Relaxed structures from a DFT study of the etch step (*Si)2SnF2 + HF(g) → (*Si)SnF3 + *SiH (HF breaking the Sn-Si back bond; once the site has reacted with 1 F2; Sn in place of the reacting Si atom) on Si(100)-(2×1), with one F on each dimer atom

They can include metastable forms, forms that only their symmetry keeps from distorting, and reference structures, such as a clean host or a free molecule. Many lattices were held, and may come from another functional. Learned potentials proposed many of the starting structures, and made any amorphous part.

A slab (11 F, 17 H, 55 Si and 1 Sn atoms), relaxed in r2SCAN+rVV10 with the first 32 atoms held:
84
Lattice="10.8715 0 0 0 10.8715 0 0 0 25" pbc="T T F"
H 0.806 0.806 6.004
H 6.24 0.804 6
H 1.912 1.912 6.004
H 7.35 1.914 6
H 3.523 3.523 6.004
H 8.957 3.522 6
H 4.63 4.63 6.004
H 10.068 4.632 6
H 0.804 6.24 6
H 6.241 6.241 6.004
H 1.914 7.35 6
H 7.348 7.348 6.004
H 3.522 8.957 6
H 8.959 8.959 6.004
H 4.632 10.068 6
H 10.066 10.066 6.004
Si 0 0 6.927
Si 5.436 0 6.927
Si 2.718 2.718 6.927
Si 8.154 2.718 6.927
Si 0 5.436 6.927
Si 5.436 5.436 6.927
Si 2.718 8.154 6.927
Si 8.154 8.154 6.927
Si 4.077 1.359 8.286
Si 9.513 1.359 8.286
Si 1.359 4.077 8.286
Si 6.795 4.077 8.286
Si 4.077 6.795 8.286
Si 9.513 6.795 8.286
Si 1.359 9.513 8.286
Si 6.795 9.513 8.286
Si 8.14 0.015 9.644
Si 5.454 2.7 9.643
Si 10.864 2.732 9.638
Si 8.161 5.422 9.635
Si 2.696 5.46 9.644
Si 5.417 8.164 9.637
Si 2.73 10.863 9.635
Si 0.026 8.13 9.652
Si 1.367 1.364 10.95
Si 4.071 4.08 10.93
Si 6.78 6.785 10.943
Si 9.519 9.51 10.939
Si 9.519 4.085 11.027
Si 4.068 9.511 11.032
Si 6.795 1.359 11.062
Si 1.371 6.792 11.089
Si 2.738 2.73 12.279
Si 5.416 5.417 12.284
Si 8.146 8.146 12.254
Si 0.012 10.868 12.275
Si 8.185 2.725 12.417
Si 10.845 5.429 12.447
Si 5.426 10.847 12.424
Si 2.724 8.194 12.461
Si 9.539 1.288 13.715
Si 4.006 1.358 13.701
Si 1.306 3.921 13.699
Si 6.803 4.146 13.692
Si 4.234 6.863 13.709
Si 9.469 6.873 13.723
Si 6.873 9.491 13.71
Si 1.297 9.567 13.766
Si 0.446 2.156 14.944
Si 5.398 2.763 14.942
Si 7.699 5.943 14.934
Si 6.037 7.692 14.927
Si 8.665 10.366 14.919
Si 2.201 0.498 14.96
Si 10.37 8.651 14.969
Sn 2.607 5.557 15.199
F 1.034 6.773 15.197
F 4.455 3.717 15.845
F 6.259 1.895 15.96
F 3.036 8.315 16.21
F 0.079 2.599 16.439
F 8.057 5.525 16.438
F 8.268 10.736 16.427
F 2.625 0.218 16.479
F 5.622 8.062 16.458
F 10.543 8.468 16.546
H 3.829 8.348 16.703
F 2.775 5.433 17.099

A slab (11 F, 17 H, 55 Si and 1 Sn atoms), relaxed in r2SCAN+rVV10 with the first 32 atoms held:
84
Lattice="10.8715 0 0 0 10.8715 0 0 0 25" pbc="T T F"
H 0.806 0.806 6.004
H 6.24 0.804 6
H 1.912 1.912 6.004
H 7.35 1.914 6
H 3.523 3.523 6.004
H 8.957 3.522 6
H 4.63 4.63 6.004
H 10.068 4.632 6
H 0.804 6.24 6
H 6.241 6.241 6.004
H 1.914 7.35 6
H 7.348 7.348 6.004
H 3.522 8.957 6
H 8.959 8.959 6.004
H 4.632 10.068 6
H 10.066 10.066 6.004
Si 0 0 6.927
Si 5.436 0 6.927
Si 2.718 2.718 6.927
Si 8.154 2.718 6.927
Si 0 5.436 6.927
Si 5.436 5.436 6.927
Si 2.718 8.154 6.927
Si 8.154 8.154 6.927
Si 4.077 1.359 8.286
Si 9.513 1.359 8.286
Si 1.359 4.077 8.286
Si 6.795 4.077 8.286
Si 4.077 6.795 8.286
Si 9.513 6.795 8.286
Si 1.359 9.513 8.286
Si 6.795 9.513 8.286
Si 8.137 0.014 9.647
Si 5.456 2.694 9.637
Si 10.863 2.735 9.646
Si 8.172 5.419 9.624
Si 2.692 5.457 9.641
Si 0.017 8.133 9.645
Si 5.421 8.165 9.638
Si 2.728 10.869 9.651
Si 4.102 4.103 10.916
Si 6.83 6.806 10.921
Si 9.524 9.517 10.942
Si 1.378 1.398 10.979
Si 9.493 4.067 11.036
Si 4.054 9.491 11.042
Si 6.783 1.35 11.064
Si 1.342 6.779 11.072
Si 5.476 5.442 12.229
Si 0.011 0.007 12.274
Si 2.799 2.767 12.303
Si 8.175 8.146 12.278
Si 8.149 2.718 12.439
Si 10.801 5.439 12.446
Si 5.415 10.834 12.425
Si 2.694 8.147 12.45
Si 4.193 6.781 13.646
Si 9.483 1.244 13.717
Si 4.011 1.347 13.723
Si 1.243 3.888 13.652
Si 6.762 4.147 13.708
Si 6.817 9.433 13.711
Si 1.271 9.528 13.74
Si 9.437 6.838 13.798
H 3.56 5.683 14.426
Si 2.19 0.444 14.929
Si 0.419 2.087 14.901
Si 5.924 7.654 14.939
Si 8.594 10.329 14.928
Si 5.348 2.785 14.991
Si 7.619 5.936 14.983
Si 10.335 8.665 14.971
F 1.914 7.216 15.448
Sn 1.603 5.308 15.78
F 4.38 3.692 15.889
F 6.255 1.931 15.982
F 10.565 5.548 16.087
F 2.598 0.122 16.442
F 0.172 2.611 16.403
F 5.497 8.058 16.427
F 8.24 10.72 16.438
F 7.861 5.525 16.504
F 10.615 8.442 16.525
F 2.377 5.132 17.503

A slab (11 F, 17 H, 55 Si and 1 Sn atoms), relaxed in r2SCAN+rVV10 with the first 32 atoms held:
84
Lattice="10.8715 0 0 0 10.8715 0 0 0 25" pbc="T T F"
H 0.806 0.806 6.004
H 6.24 0.804 6
H 1.912 1.912 6.004
H 7.35 1.914 6
H 3.523 3.523 6.004
H 8.957 3.522 6
H 4.63 4.63 6.004
H 10.068 4.632 6
H 0.804 6.24 6
H 6.241 6.241 6.004
H 1.914 7.35 6
H 7.348 7.348 6.004
H 3.522 8.957 6
H 8.959 8.959 6.004
H 4.632 10.068 6
H 10.066 10.066 6.004
Si 0 0 6.927
Si 5.436 0 6.927
Si 2.718 2.718 6.927
Si 8.154 2.718 6.927
Si 0 5.436 6.927
Si 5.436 5.436 6.927
Si 2.718 8.154 6.927
Si 8.154 8.154 6.927
Si 4.077 1.359 8.286
Si 9.513 1.359 8.286
Si 1.359 4.077 8.286
Si 6.795 4.077 8.286
Si 4.077 6.795 8.286
Si 9.513 6.795 8.286
Si 1.359 9.513 8.286
Si 6.795 9.513 8.286
Si 8.139 0.013 9.645
Si 5.453 2.7 9.645
Si 10.861 2.738 9.637
Si 8.162 5.423 9.633
Si 2.694 5.458 9.644
Si 5.423 8.162 9.638
Si 2.731 10.864 9.634
Si 0.024 8.128 9.652
Si 1.367 1.371 10.94
Si 4.069 4.081 10.934
Si 6.795 6.79 10.948
Si 9.514 9.505 10.94
Si 9.509 4.085 11.031
Si 4.073 9.511 11.028
Si 6.798 1.362 11.064
Si 1.364 6.783 11.089
Si 0.005 0.01 12.253
Si 2.727 2.736 12.283
Si 5.433 5.413 12.274
Si 8.161 8.139 12.28
Si 8.182 2.726 12.432
Si 2.724 8.185 12.445
Si 5.432 10.848 12.421
Si 10.826 5.43 12.455
Si 9.548 1.286 13.718
Si 4.008 1.36 13.695
Si 1.265 3.907 13.701
Si 6.801 4.153 13.708
Si 4.269 6.876 13.683
Si 6.875 9.495 13.715
Si 1.284 9.564 13.718
Si 9.467 6.858 13.775
Si 2.213 0.461 14.93
Si 5.376 2.78 14.95
Si 8.665 10.369 14.926
Si 0.461 2.118 14.967
Si 7.666 5.954 14.971
Si 6.02 7.72 14.953
Si 10.381 8.664 14.967
Sn 2.616 5.54 15.111
F 1.433 7.14 15.152
F 4.411 3.743 15.834
F 6.22 1.93 15.996
F 2.637 0.083 16.428
F 10.742 5.208 16.381
F 5.555 8.08 16.443
F 8.277 10.754 16.432
F 0.121 2.439 16.495
F 7.931 5.534 16.489
F 10.592 8.472 16.538
H 0.603 5.26 16.969
F 2.384 5.292 17.028

A slab (11 F, 17 H, 55 Si and 1 Sn atoms), relaxed in r2SCAN+rVV10 with the first 32 atoms held:
84
Lattice="10.8715 0 0 0 10.8715 0 0 0 25" pbc="T T F"
H 0.806 0.806 6.004
H 6.24 0.804 6
H 1.912 1.912 6.004
H 7.35 1.914 6
H 3.523 3.523 6.004
H 8.957 3.522 6
H 4.63 4.63 6.004
H 10.068 4.632 6
H 0.804 6.24 6
H 6.241 6.241 6.004
H 1.914 7.35 6
H 7.348 7.348 6.004
H 3.522 8.957 6
H 8.959 8.959 6.004
H 4.632 10.068 6
H 10.066 10.066 6.004
Si 0 0 6.927
Si 5.436 0 6.927
Si 2.718 2.718 6.927
Si 8.154 2.718 6.927
Si 0 5.436 6.927
Si 5.436 5.436 6.927
Si 2.718 8.154 6.927
Si 8.154 8.154 6.927
Si 4.077 1.359 8.286
Si 9.513 1.359 8.286
Si 1.359 4.077 8.286
Si 6.795 4.077 8.286
Si 4.077 6.795 8.286
Si 9.513 6.795 8.286
Si 1.359 9.513 8.286
Si 6.795 9.513 8.286
Si 8.14 0.015 9.645
Si 5.453 2.7 9.645
Si 10.864 2.731 9.638
Si 8.162 5.423 9.634
Si 2.696 5.459 9.644
Si 5.416 8.165 9.637
Si 2.731 10.864 9.634
Si 0.025 8.129 9.652
Si 1.366 1.36 10.948
Si 4.072 4.084 10.934
Si 6.782 6.787 10.94
Si 9.518 9.509 10.94
Si 9.516 4.083 11.027
Si 4.071 9.519 11.032
Si 6.793 1.357 11.064
Si 1.373 6.792 11.088
Si 2.743 2.721 12.276
Si 5.419 5.425 12.282
Si 8.142 8.149 12.255
Si 0.014 10.864 12.278
Si 8.178 2.724 12.42
Si 10.842 5.431 12.444
Si 5.429 10.845 12.435
Si 2.725 8.201 12.455
Si 9.532 1.28 13.712
Si 4.003 1.355 13.712
Si 1.282 3.89 13.683
Si 6.794 4.145 13.695
Si 4.249 6.889 13.699
Si 9.463 6.87 13.718
Si 6.868 9.478 13.723
Si 1.296 9.559 13.773
Si 0.435 2.139 14.949
Si 7.695 5.938 14.928
Si 8.659 10.364 14.925
Si 2.197 0.49 14.969
Si 5.374 2.781 14.955
Si 6.038 7.689 14.968
Si 10.362 8.646 14.966
Sn 2.617 5.542 15.111
F 1.015 6.724 15.153
F 4.408 3.752 15.829
F 6.217 1.944 16.011
F 0.075 2.6 16.44
F 8.073 5.513 16.426
F 2.945 8.297 16.377
F 8.275 10.755 16.43
F 2.609 0.226 16.489
F 5.713 8.023 16.496
F 10.553 8.436 16.538
F 2.862 5.781 17.027
H 2.887 7.562 16.963

A slab (11 F, 17 H, 55 Si and 1 Sn atoms), relaxed in r2SCAN+rVV10 with the first 32 atoms held:
84
Lattice="10.8715 0 0 0 10.8715 0 0 0 25" pbc="T T F"
H 0.806 0.806 6.004
H 6.24 0.804 6
H 1.912 1.912 6.004
H 7.35 1.914 6
H 3.523 3.523 6.004
H 8.958 3.522 6
H 4.63 4.63 6.004
H 10.068 4.632 6
H 0.804 6.24 6
H 6.241 6.241 6.004
H 7.348 7.348 6.004
H 1.914 7.35 6
H 3.522 8.958 6
H 8.959 8.959 6.004
H 4.632 10.068 6
H 10.066 10.066 6.004
Si 0 0 6.927
Si 5.436 0 6.927
Si 2.718 2.718 6.927
Si 8.154 2.718 6.927
Si 0 5.436 6.927
Si 5.436 5.436 6.927
Si 2.718 8.154 6.927
Si 8.154 8.154 6.927
Si 4.077 1.359 8.286
Si 9.513 1.359 8.286
Si 1.359 4.077 8.286
Si 6.795 4.077 8.286
Si 4.077 6.795 8.286
Si 9.513 6.795 8.286
Si 1.359 9.513 8.286
Si 6.795 9.513 8.286
Si 8.138 0.014 9.646
Si 5.456 2.694 9.637
Si 10.865 2.735 9.646
Si 8.173 5.418 9.623
Si 2.691 5.457 9.642
Si 0.016 8.133 9.645
Si 5.422 8.166 9.638
Si 2.728 10.87 9.652
Si 4.103 4.103 10.917
Si 6.832 6.807 10.919
Si 9.524 9.518 10.943
Si 1.38 1.399 10.981
Si 9.496 4.068 11.036
Si 4.055 9.492 11.043
Si 6.783 1.35 11.063
Si 1.342 6.78 11.073
Si 5.477 5.444 12.225
Si 0.014 0.005 12.275
Si 2.801 2.768 12.307
Si 8.179 8.143 12.28
Si 8.153 2.716 12.436
Si 10.803 5.439 12.448
Si 2.696 8.146 12.45
Si 5.417 10.834 12.427
Si 4.192 6.777 13.645
Si 9.485 1.241 13.716
Si 4.014 1.347 13.726
Si 1.246 3.891 13.657
Si 6.766 4.148 13.7
Si 6.818 9.429 13.711
Si 1.275 9.526 13.742
Si 9.44 6.836 13.804
H 3.55 5.674 14.409
Si 2.192 0.444 14.932
Si 0.418 2.086 14.902
Si 5.922 7.65 14.941
Si 8.593 10.328 14.929
Si 5.351 2.792 14.987
Si 7.619 5.932 14.982
Si 10.337 8.665 14.974
F 1.944 7.21 15.485
Sn 1.604 5.304 15.792
F 4.381 3.707 15.876
F 6.257 1.947 15.986
F 10.566 5.555 16.089
F 2.598 0.119 16.444
F 0.164 2.609 16.403
F 5.495 8.058 16.427
F 8.237 10.719 16.438
F 7.856 5.511 16.502
F 10.621 8.447 16.528
F 2.353 5.089 17.522
